Relaxed structures from a DFT study of cleavage through a sheet of Be on Ru sites in the (0001) plane of Ru (P63/mmc); 3.95 Be per nm² or 1 per 4 primitive cells of the plane, neutral cell, cut between atomic planes 2.13 Å apart

They can include metastable forms, forms that only their symmetry keeps from distorting, and reference structures, such as a clean host or a free molecule. Many lattices were held, and may come from another functional. Learned potentials proposed many of the starting structures, and made any amorphous part.

A slab (1 Be and 31 Ru atoms), relaxed in r2SCAN with the first 8 atoms held:
32
Lattice="5.4084 0 0 2.7042 4.6838 0 0 0 27.4" pbc="T T F"
Ru 1.353 0.78 12.641
Ru 4.057 0.78 12.641
Ru 2.705 3.122 12.641
Ru 5.409 3.122 12.641
Ru 2.705 1.561 14.771
Ru 5.409 1.561 14.771
Ru 4.057 3.903 14.771
Ru 6.761 3.903 14.771
Ru 2.703 1.562 6.335
Ru 5.411 1.562 6.335
Ru 4.057 3.903 6.339
Ru 6.761 3.901 6.335
Ru 1.353 0.779 8.376
Ru 4.057 0.78 8.387
Ru 2.706 3.123 8.376
Ru 5.407 3.123 8.376
Ru 2.704 1.562 10.514
Ru 5.41 1.562 10.514
Ru 4.057 3.903 10.518
Ru 6.761 3.902 10.514
Ru 1.353 0.772 16.885
Ru 4.057 0.78 16.905
Ru 2.712 3.126 16.885
Ru 5.402 3.126 16.885
Ru 2.716 1.555 19.006
Ru 5.398 1.555 19.006
Ru 4.057 3.903 19.026
Ru 6.761 3.915 19.006
Be 4.057 0.78 20.951
Ru 1.353 0.79 21.063
Ru 2.696 3.117 21.063
Ru 5.418 3.117 21.063

A periodic cell of the crystal with a sheet of the guest (BeRu31), relaxed in r2SCAN:
{"group": "P-6m2", "cell": {"a": 5.408, "c": 16.935}, "sites": [["Be", "1c", "1/3", "2/3", 0], ["Ru", "1d", "1/3", "2/3", 0.5], ["Ru", "2g", 0, 0, 0.1238], ["Ru", "2g", 0, 0, 0.3738], ["Ru", "2h", "1/3", "2/3", 0.2489], ["Ru", "3j", 0.3295, 0.1647, 0], ["Ru", "3k", 0.3334, 0.1667, 0.5], ["Ru", "6n", 0.001, 0.5005, 0.3748], ["Ru", "6n", 0.0046, 0.5023, 0.1243], ["Ru", "6n", 0.3329, 0.1664, 0.2495]]}
